Relaxed structures: Imm2 Cu2SnTe3(101) on Fm-3m CeO2(111)

1 cell of Cu2SnTe3(101) on 4 of CeO2(111), with [1-1-1] along [10-1]; the film is strained by +3.0% and +2.8% in the plane and −1.9% along its normal. The learned potential PET-MAD placed the film on the substrate, for up to three pairs of terminations. DFT then relaxed up to 6 Å on each side of the interface, with the rest of the substrate held and the rest of the film rigid, and the same atoms of each slab alone.

The interface (24 Ce, 8 Cu, 48 O, 4 Sn and 12 Te atoms), relaxed in r2SCAN+rVV10:
96
Lattice="7.6681 0 0 -3.8341 6.6408 0 0 0 44.8" pbc="T T F"
O 0.004 0.002 7.085
O 3.838 0.002 7.085
O -1.913 3.322 7.085
O 1.921 3.322 7.085
Ce 1.919 1.106 7.84
Ce 5.753 1.106 7.84
Ce 0.002 4.427 7.84
Ce 3.836 4.427 7.84
O 0.002 2.215 8.639
O 3.836 2.215 8.639
O -1.915 5.535 8.639
O 1.919 5.535 8.639
O 1.918 1.107 10.16
O 5.752 1.107 10.16
O 0.001 4.428 10.16
O 3.835 4.428 10.16
Ce -0.002 2.216 10.955
Ce 3.832 2.216 10.955
Ce -1.919 5.536 10.955
Ce 1.915 5.536 10.955
O 0 0 11.73
O 3.834 0 11.73
O -1.917 3.32 11.73
O 1.917 3.32 11.73
O 0 2.214 13.292
O 3.834 2.214 13.292
O -1.917 5.534 13.292
O 1.917 5.534 13.292
Ce 0 0 14.075
Ce 3.834 0 14.075
Ce -1.917 3.32 14.075
Ce 1.917 3.32 14.075
O 1.917 1.107 14.858
O 5.751 1.107 14.858
O 0 4.427 14.858
O 3.834 4.427 14.858
O 0 0 16.423
O 3.834 0 16.423
O -1.917 3.32 16.423
O 1.917 3.32 16.423
Ce 1.917 1.107 17.206
Ce 5.751 1.107 17.206
Ce 0 4.427 17.206
Ce 3.834 4.427 17.206
O 0 2.214 17.988
O 3.834 2.214 17.988
O -1.917 5.534 17.988
O 1.917 5.534 17.988
O 1.92 1.118 19.575
O 5.745 1.106 19.58
O 0.008 4.417 19.569
O 3.823 4.414 19.57
Ce -0.003 2.204 20.326
Ce 3.834 2.205 20.336
Ce -1.923 5.533 20.31
Ce 1.919 5.537 20.329
O 3.838 6.626 21.141
O -1.919 3.329 21.158
O 1.915 3.329 21.214
O -0.011 6.617 21.167
O -0.04 2.153 22.714
O 3.873 2.156 22.745
O -1.945 5.545 22.705
O 1.936 5.618 22.757
Ce 1.884 3.317 23.447
Ce -1.902 3.356 23.408
Ce -3.813 6.618 23.444
Ce -0.028 6.601 23.434
O -0.002 4.423 24.174
O 3.826 4.391 24.333
O 1.882 1.064 24.351
O 5.82 1.198 24.653
Cu 1.689 0.675 26.186
Cu 3.654 4.011 26.175
Sn 6.006 1.506 26.643
Te -0.264 3.941 27.122
Te 3.424 1.92 27.527
Te 3.814 6.124 27.55
Sn -0.339 3.825 29.969
Cu 3.537 1.784 30.099
Cu 3.637 6.169 30.129
Te 1.08 6.278 30.687
Te 4.668 3.945 30.937
Te 1.109 1.596 30.951
Cu 1.105 1.79 33.514
Cu 4.84 4.069 33.493
Sn 1 6.141 33.576
Te 6.236 1.939 34.188
Te 2.417 3.838 34.393
Te -1.707 6.216 34.387
Cu 2.318 3.994 36.975
Cu -1.537 6.215 36.973
Sn 6.149 1.799 37.083
Te 3.439 1.786 37.776
Te -0.165 4.144 37.776
Te 3.659 6.088 37.786

The strained slab of Imm2 Cu2SnTe3(101) alone (8 Cu, 4 Sn and 12 Te atoms), relaxed in r2SCAN+rVV10:
24
Lattice="7.6681 0 0 -3.8341 6.6408 0 0 0 25.6" pbc="T T F"
Sn 6.086 1.652 6.94
Cu 2.343 3.97 8.141
Cu -1.542 6.21 8.137
Te -0.204 4.042 8.167
Te 3.535 1.758 8.331
Te 3.615 6.142 8.342
Cu 3.527 1.765 10.897
Cu 3.625 6.152 10.909
Sn -0.316 3.866 10.971
Te 1.105 6.319 11.61
Te 1.098 1.578 11.818
Te 4.657 3.927 11.804
Cu 1.094 1.773 14.381
Cu 4.828 4.052 14.36
Sn 0.989 6.124 14.443
Te 6.224 1.921 15.056
Te 2.406 3.821 15.26
Te -1.718 6.199 15.254
Cu 2.306 3.977 17.842
Cu -1.548 6.197 17.84
Sn 6.138 1.782 17.95
Te 3.428 1.769 18.643
Te -0.177 4.127 18.643
Te 3.647 6.071 18.653
